Relaxed structures from a DFT study of the step O-MoCl4* + H2O + H2O → O-MoCl3(OH)* + HCl + H2O (earlier: MoCl5 binds at O-H and loses Cl as HCl) on α-cristobalite SiO2(101) with 4.9 single silanols per nm²

They can include metastable forms, forms that only their symmetry keeps from distorting, and reference structures, such as a clean host or a free molecule. Many lattices were held, and may come from another functional. Learned potentials proposed many of the starting structures, and made any amorphous part.

A slab (3 Cl, 16 H, 1 Mo, 65 O and 32 Si atoms, net moment 1 μB), relaxed in r2SCAN+rVV10 with the first 40 atoms held:
117
Lattice="12.8567 0 0 -2.0524 12.6918 0 0 0 21" pbc="T T F"
H 7.08 2.814 4.75
H 3.353 5.987 4.75
H -0.375 9.16 4.75
H 8.755 12.333 4.75
H 1.73 0.184 5.224
H 10.859 3.357 5.224
H 7.132 6.53 5.224
H 3.405 9.703 5.224
O 5.86 1.102 6.082
Si 6.589 2.542 6.105
O 2.133 4.275 6.082
Si 2.862 5.715 6.105
O 11.262 7.448 6.082
Si -0.866 8.888 6.105
O 7.535 10.621 6.082
Si 8.264 12.061 6.105
O 9.266 0.518 6.524
O 5.539 3.691 6.524
O 1.812 6.864 6.524
O 10.942 10.037 6.524
Si 2.254 0.294 6.593
O 0 2.816 6.648
Si 11.383 3.467 6.593
O 9.129 5.989 6.648
Si 7.656 6.64 6.593
O 5.402 9.162 6.648
Si 3.929 9.813 6.593
O 1.675 12.335 6.648
O 2.383 1.84 7.04
O 11.512 5.013 7.04
O 7.785 8.186 7.04
O 4.058 11.358 7.04
Si 5.232 0.017 7.095
Si 1.505 3.19 7.095
Si 10.634 6.363 7.095
Si 6.907 9.536 7.095
O 7.806 2.577 7.164
O 4.078 5.75 7.164
O 0.351 8.923 7.164
O 9.48 12.096 7.164
Si 9.108 1.718 7.605
O 10.409 2.676 7.615
Si 5.377 4.893 7.607
O 6.681 5.847 7.616
Si 1.649 8.063 7.599
O 2.95 9.023 7.619
Si 10.776 11.24 7.593
O -0.769 12.186 7.619
O 5.258 0.644 8.588
O 1.535 3.838 8.569
O 10.646 7.006 8.575
O 6.954 10.161 8.578
O 8.943 1.13 9.101
O 5.179 4.331 9.11
O 1.433 7.486 9.093
O 10.534 10.663 9.08
O 0.146 2.121 9.981
Si 0.891 3.559 10.016
O 9.261 5.323 10.028
Si 10.021 6.753 10.042
O 5.506 8.497 10.013
Si 6.316 9.901 10.031
O 1.815 11.658 10.022
Si 4.648 0.397 10.058
O 3.616 1.573 10.441
O -0.149 4.736 10.379
O 8.998 7.945 10.412
O 5.299 11.113 10.356
Si 9.45 1.336 10.63
Si 5.701 4.514 10.638
Si 1.962 7.624 10.616
Si 11.073 10.841 10.589
O -0.31 10.167 10.689
O 7.171 3.88 10.81
O 3.443 7.022 10.77
O 10.928 0.718 10.858
O 9.561 2.899 11.004
O 2.077 9.197 11.034
Si 1.21 10.543 10.999
O -1.592 12.392 10.996
Si 12.476 1.082 11.116
O 2.069 3.591 11.12
Si 8.706 4.266 11.132
O 5.814 6.07 11.059
O 11.218 6.78 11.128
Si 4.967 7.441 11.125
O 5.813 0.377 11.176
O 7.47 9.911 11.156
Si 3.381 2.749 11.542
Si -0.359 5.877 11.516
Si 5.105 12.221 11.517
O 8.408 0.55 11.586
O 4.674 3.714 11.602
O 0.946 6.837 11.589
Si 8.803 9.08 11.561
O 10.073 10.084 11.591
O 1.295 11.218 12.524
O -0.156 1.745 12.587
O 8.812 4.894 12.62
O 5.165 8.054 12.613
H 4.982 8.987 12.782
H 0.753 1.746 12.922
O -0.717 5.191 12.943
O 4.919 11.375 12.891
O 2.972 2.131 12.985
H 9.692 5.08 12.971
O 8.685 8.459 13.044
H -0.362 4.315 13.124
H 7.919 7.91 13.238
H 3.613 1.653 13.531
H 4.509 11.808 13.652
Cl -0.39 9.346 14.214
Mo 1.192 11.018 14.31
Cl 4.743 0.108 14.78
Cl 2.633 9.609 15.327
O -0.049 12.018 15.285
H -0.906 11.575 15.381

A slab (3 Cl, 16 H, 1 Mo, 65 O and 32 Si atoms, net moment 1 μB), relaxed in rev-vdW-DF2 with the first 40 atoms held:
117
Lattice="12.8567 0 0 -2.0524 12.6918 0 0 0 21" pbc="T T F"
H 7.08 2.814 4.75
H 3.353 5.987 4.75
H -0.375 9.16 4.75
H 8.755 12.333 4.75
H 1.73 0.184 5.224
H 10.859 3.357 5.224
H 7.132 6.53 5.224
H 3.405 9.703 5.224
O 5.86 1.102 6.082
Si 6.589 2.542 6.105
O 2.133 4.275 6.082
Si 2.862 5.715 6.105
O 11.262 7.448 6.082
Si -0.866 8.888 6.105
O 7.535 10.621 6.082
Si 8.264 12.061 6.105
O 9.266 0.518 6.524
O 5.539 3.691 6.524
O 1.812 6.864 6.524
O 10.942 10.037 6.524
Si 2.254 0.294 6.593
O 0 2.816 6.648
Si 11.383 3.467 6.593
O 9.129 5.989 6.648
Si 7.656 6.64 6.593
O 5.402 9.162 6.648
Si 3.929 9.813 6.593
O 1.675 12.335 6.648
O 2.383 1.84 7.04
O 11.512 5.013 7.04
O 7.785 8.186 7.04
O 4.058 11.358 7.04
Si 5.232 0.017 7.095
Si 1.505 3.19 7.095
Si 10.634 6.363 7.095
Si 6.907 9.536 7.095
O 7.806 2.577 7.164
O 4.078 5.75 7.164
O 0.351 8.923 7.164
O 9.48 12.096 7.164
Si 9.11 1.713 7.627
O 10.418 2.677 7.647
Si 5.379 4.888 7.629
O 6.691 5.848 7.648
Si 1.65 8.058 7.621
Si 10.777 11.235 7.615
O 2.959 9.024 7.651
O -0.76 12.186 7.651
O 5.257 0.652 8.602
O 1.539 3.85 8.579
O 10.645 7.018 8.587
O 6.958 10.173 8.588
O 8.934 1.11 9.129
O 5.168 4.314 9.14
O 1.421 7.465 9.121
O 10.518 10.647 9.108
O 0.155 2.105 10.001
Si 0.885 3.565 10.034
O 5.506 8.485 10.027
Si 6.307 9.908 10.048
Si 4.638 0.404 10.081
O 9.263 5.312 10.051
Si 10.011 6.76 10.062
O 1.813 11.646 10.051
O -0.183 4.739 10.388
O 8.965 7.95 10.431
O 5.265 11.118 10.368
O 3.583 1.579 10.459
Si 11.083 10.816 10.624
Si 9.466 1.312 10.665
Si 5.715 4.492 10.674
Si 1.974 7.596 10.65
O -0.301 10.104 10.707
O 7.186 3.825 10.835
O 3.458 6.965 10.795
O 10.945 0.663 10.885
O 9.613 2.884 11.043
Si 1.22 10.517 11.038
O -1.542 12.373 11.04
O 5.863 6.057 11.1
O 2.122 9.179 11.073
O 5.802 0.407 11.22
Si 12.498 1.061 11.156
O 2.06 3.629 11.158
Si 8.723 4.245 11.172
O 11.21 6.813 11.166
Si 4.983 7.423 11.159
O 7.457 9.943 11.197
O 8.416 0.539 11.643
Si 3.365 2.754 11.584
Si -0.378 5.873 11.552
O 0.952 6.82 11.647
Si 8.784 9.08 11.606
Si 5.09 12.219 11.557
O 4.682 3.705 11.664
O 10.079 10.073 11.651
O -0.146 1.738 12.637
O 1.277 11.18 12.582
O 8.813 4.874 12.674
O 5.175 8.046 12.659
H 4.969 8.987 12.823
O 4.889 11.354 12.933
H 0.775 1.737 12.976
O 2.929 2.126 13.031
H 9.704 5.05 13.033
O -0.765 5.169 12.98
O 8.649 8.449 13.098
H -0.415 4.276 13.15
H 7.844 7.938 13.292
H 3.571 1.636 13.587
H 4.462 11.795 13.696
Cl -0.441 9.327 14.296
Mo 1.144 10.998 14.379
Cl 4.702 0.095 14.841
O -0.111 12.028 15.325
Cl 2.572 9.6 15.443
H -0.985 11.595 15.425

A slab (3 Cl, 16 H, 1 Mo, 65 O and 32 Si atoms, net moment 1 μB), relaxed in PBEsol with the first 40 atoms held:
117
Lattice="12.8567 0 0 -2.0524 12.6918 0 0 0 21" pbc="T T F"
H 7.08 2.814 4.75
H 3.353 5.987 4.75
H -0.375 9.16 4.75
H 8.755 12.333 4.75
H 1.73 0.184 5.224
H 10.859 3.357 5.224
H 7.132 6.53 5.224
H 3.405 9.703 5.224
O 5.86 1.102 6.082
Si 6.589 2.542 6.105
O 2.133 4.275 6.082
Si 2.862 5.715 6.105
O 11.262 7.448 6.082
Si -0.866 8.888 6.105
O 7.535 10.621 6.082
Si 8.264 12.061 6.105
O 9.266 0.518 6.524
O 5.539 3.691 6.524
O 1.812 6.864 6.524
O 10.942 10.037 6.524
Si 2.254 0.294 6.593
O 0 2.816 6.648
Si 11.383 3.467 6.593
O 9.129 5.989 6.648
Si 7.656 6.64 6.593
O 5.402 9.162 6.648
Si 3.929 9.813 6.593
O 1.675 12.335 6.648
O 2.383 1.84 7.04
O 11.512 5.013 7.04
O 7.785 8.186 7.04
O 4.058 11.358 7.04
Si 5.232 0.017 7.095
Si 1.505 3.19 7.095
Si 10.634 6.363 7.095
Si 6.907 9.536 7.095
O 7.806 2.577 7.164
O 4.078 5.75 7.164
O 0.351 8.923 7.164
O 9.48 12.096 7.164
Si 9.112 1.716 7.621
O 10.416 2.679 7.635
Si 5.381 4.892 7.625
O 6.688 5.849 7.635
Si 1.651 8.061 7.616
O 2.956 9.025 7.639
Si 10.779 11.239 7.609
O -0.761 12.187 7.639
O 5.229 0.612 8.613
O 1.546 3.854 8.57
O 10.643 7.007 8.586
O 6.952 10.163 8.589
O 8.96 1.127 9.129
O 5.195 4.343 9.146
O 1.429 7.485 9.12
O 10.54 10.676 9.112
O 0.169 2.117 9.987
Si 0.89 3.574 10.019
O 5.463 8.523 10.034
Si 6.299 9.919 10.049
Si 4.65 0.421 10.114
O 9.227 5.343 10.057
Si 10.007 6.768 10.061
O 1.805 11.683 10.195
O -0.183 4.741 10.359
O 8.992 7.98 10.423
O 5.29 11.151 10.368
O 3.621 1.621 10.471
Si 11.068 10.857 10.635
Si 9.471 1.351 10.666
Si 5.704 4.545 10.688
Si 1.95 7.61 10.656
O 3.434 6.999 10.823
O -0.324 10.149 10.765
O 10.954 0.738 10.926
O 7.168 3.891 10.906
O 9.58 2.921 11.032
O 2.062 3.655 11.137
O 5.835 6.108 11.106
O 2.077 9.182 11.1
Si 1.194 10.526 11.127
O -1.564 12.408 11.059
O 5.845 0.453 11.21
Si 12.51 1.112 11.169
Si 8.714 4.287 11.195
O 11.204 6.798 11.161
Si 4.954 7.469 11.173
O 7.444 9.931 11.195
Si -0.386 5.856 11.532
O 8.441 0.559 11.642
Si 3.367 2.796 11.579
O 0.93 6.814 11.635
Si 8.786 9.096 11.598
O 10.051 10.119 11.646
Si 5.114 12.249 11.553
O 4.662 3.766 11.667
O -0.084 1.815 12.626
O 8.879 4.904 12.69
O 5.154 8.097 12.664
O 1.24 11.082 12.71
H 4.992 9.051 12.806
H 0.858 1.839 12.918
O -0.769 5.125 12.943
O 4.896 11.401 12.932
O 2.904 2.182 13.019
H 9.797 5.061 12.995
H -0.456 4.207 13.058
O 8.666 8.468 13.087
H 7.876 7.933 13.277
H 3.537 1.681 13.585
H 4.407 11.849 13.656
Mo 1.077 11.243 14.493
Cl 4.76 0.255 14.71
Cl -0.645 9.773 14.779
O -0.074 12.542 15.192
H -0.975 12.191 15.364
Cl 2.379 9.965 15.807
